Relaxed surfaces of HfBiCo (F-43m)

Miller indices refer to the conventional cell with roughly a = 6.1 Å. A slab's termination, or an adsorbate's site, needn't be the most stable one. Unless it was free, the lattice is the bulk crystal's, which may come from another functional.

A (100) slab (10 Bi, 10 Co and 10 Hf atoms), relaxed in r2SCAN+rVV10:
30
Lattice="6.1271 0 0 0 6.1271 0 0 0 30.3179" pbc="T T F"
Co 1.532 4.595 7.834
Bi 3.236 0.173 8.793
Bi 5.954 2.891 8.793
Hf 2.902 3.226 9.18
Hf 0.162 5.965 9.18
Co 1.532 1.532 10.588
Co 4.595 4.595 10.588
Hf 0.015 3.079 12.024
Hf 3.048 6.112 12.024
Bi 6.113 0.014 12.144
Bi 3.077 3.05 12.144
Co 4.595 1.532 13.625
Co 1.532 4.595 13.62
Hf 0.004 0 15.159
Bi 3.066 0 15.159
Hf 3.06 3.064 15.159
Bi 6.125 3.064 15.159
Co 1.532 1.532 16.698
Co 4.595 4.595 16.693
Bi 3.077 3.077 18.174
Bi 6.113 6.113 18.174
Hf 3.048 0.015 18.294
Hf 0.015 3.048 18.294
Co 4.595 1.532 19.73
Co 1.532 4.595 19.73
Hf 0.162 0.162 21.138
Hf 2.902 2.901 21.138
Bi 5.954 3.236 21.525
Bi 3.236 5.954 21.525
Co 1.532 1.532 22.484

A (100) slab (5 Bi, 5 Co and 5 Hf atoms), relaxed in r2SCAN+rVV10 with the first 6 atoms held:
15
Lattice="4.3325 0 0 0 4.3325 0 0 0 28.7861" pbc="T T F"
Hf 0 0 12.095
Bi 2.166 2.166 12.095
Co 0 2.166 13.627
Bi 0 0 15.159
Hf 2.166 2.166 15.159
Co 2.166 0 16.691
Co 0 2.166 7.707
Bi 0 0 8.972
Hf 2.166 2.166 9.069
Co 2.166 0 10.595
Bi 2.166 2.166 18.164
Hf 0 0 18.27
Co 0 2.166 19.741
Hf 2.166 2.166 21.122
Bi 0 0 21.499

A (110) slab (7 Bi, 7 Co and 7 Hf atoms), relaxed in r2SCAN+rVV10:
21
Lattice="4.3325 0 0 0 6.1271 0 0 0 27.9976" pbc="T T F"
Bi 0 3.187 7.233
Hf 0 0.095 7.665
Co 2.166 1.527 7.67
Hf 2.166 2.996 9.589
Co 0 4.617 9.641
Bi 2.166 6.059 9.734
Co 2.166 1.503 11.847
Bi 0 3.048 11.808
Hf 0 6.116 11.852
Hf 2.166 3.032 13.999
Co 0 4.571 13.999
Bi 2.166 6.093 13.999
Hf 0 6.116 16.146
Co 2.166 1.503 16.15
Bi 0 3.048 16.19
Bi 2.166 6.059 18.263
Hf 2.166 2.996 18.409
Co 0 4.617 18.356
Hf 0 0.095 20.333
Co 2.166 1.527 20.327
Bi 0 3.187 20.765

A (111) slab (4 Bi, 4 Co and 4 Hf atoms), relaxed in r2SCAN+rVV10 with the first 6 atoms held:
12
Lattice="4.3325 0 0 -2.1663 3.7521 0 0 0 27.3813" pbc="T T F"
Bi 2.166 1.251 11.038
Co 0 0 11.922
Hf 0 2.501 12.806
Bi 0 0 14.575
Co 0 2.501 15.459
Hf 2.166 1.251 16.344
Bi 0 2.501 7.529
Co 2.166 1.251 8.393
Hf 0 0 9.24
Bi 0 2.501 18.12
Co 2.166 1.251 19.033
Hf 0 0 19.85

A (331) slab (10 Bi, 10 Co and 10 Hf atoms), relaxed in r2SCAN+rVV10 with the first 12 atoms held:
30
Lattice="4.3325 0 0 2.1663 9.4426 0 0 0 28.3538" pbc="T T F"
Bi 4.333 3.976 11.717
Co 2.166 2.485 12.068
Hf 4.333 0.994 12.42
Bi 2.166 7.455 13.123
Co 4.333 5.964 13.474
Hf 2.166 4.473 13.825
Bi 2.166 1.491 14.528
Co 0 0 14.88
Hf 4.333 7.952 15.231
Bi 4.333 4.97 15.934
Co 2.166 3.479 16.285
Hf 4.333 1.988 16.637
Bi 4.333 2.909 7.472
Co 2.166 1.493 8.004
Hf 2.166 9.433 8.341
Bi 2.166 6.463 8.674
Co 4.333 4.93 9.245
Hf 2.166 3.49 9.579
Bi 2.166 0.479 10.384
Co 2.166 8.46 10.63
Hf 4.333 6.909 10.933
Bi 2.166 8.427 17.359
Co 4.333 6.984 17.741
Hf 2.166 5.435 18.118
Bi 2.166 2.4 18.673
Co 4.333 0.98 19.106
Hf 4.333 8.916 19.48
Co 2.166 4.344 20.343
Bi 4.333 6.032 20.387
Hf 4.333 2.957 20.669

A (210) slab (20 Bi, 20 Co and 20 Hf atoms), relaxed in r2SCAN+rVV10:
60
Lattice="6.1271 0 0 0 13.7007 0 0 0 28.7007" pbc="T T F"
Co 4.472 1.856 7.732
Bi 2.781 13.531 7.909
Bi 6.02 6.832 7.995
Hf 5.887 0.092 8.443
Hf 3.02 6.904 8.415
Co 1.642 4.951 8.991
Co 4.579 11.699 9.03
Bi 0.068 2.898 9.397
Bi 2.996 9.662 9.393
Hf 3.126 2.628 9.573
Hf 6.086 9.541 9.595
Co 1.488 0.698 10.261
Co 4.574 7.566 10.261
Hf 0.098 5.526 10.882
Hf 3.13 12.367 10.878
Bi 3.173 5.437 10.99
Bi 0.07 12.294 10.989
Co 4.654 3.407 11.603
Co 1.537 10.244 11.591
Hf 0.017 1.395 12.244
Bi 3.083 1.37 12.306
Bi 0.025 8.216 12.313
Hf 3.084 8.243 12.267
Co 1.584 6.176 12.977
Co 4.62 13.02 12.989
Bi 0.05 4.112 13.656
Hf 3.11 4.104 13.677
Hf 0.023 10.956 13.683
Bi 3.089 10.956 13.659
Co 4.629 8.903 14.349
Co 1.565 2.057 14.352
Bi 0.025 0.005 15.042
Hf 3.086 0.005 15.018
Bi 3.114 6.848 15.045
Hf 0.047 6.857 15.023
Co 4.647 4.784 15.724
Co 1.557 11.642 15.712
Hf 0.02 2.718 16.434
Bi 3.089 2.744 16.387
Bi 0.019 9.591 16.395
Hf 3.081 9.566 16.457
Co 4.6 0.717 17.109
Co 1.591 7.554 17.098
Bi 0.109 5.523 17.71
Bi 3.133 12.367 17.711
Hf 3.162 5.435 17.819
Hf 0.067 12.295 17.822
Co 1.511 3.395 18.44
Co 4.552 10.262 18.44
Hf 3.023 1.42 19.106
Hf 0.062 8.332 19.128
Bi 6.06 1.299 19.308
Bi 3.131 8.063 19.304
Co 4.705 6.01 19.71
Co 1.515 12.963 19.671
Hf 6.083 4.057 20.285
Hf 2.823 10.869 20.258
Bi 2.957 4.129 20.705
Bi 5.845 11.13 20.792
Co 1.408 9.104 20.969
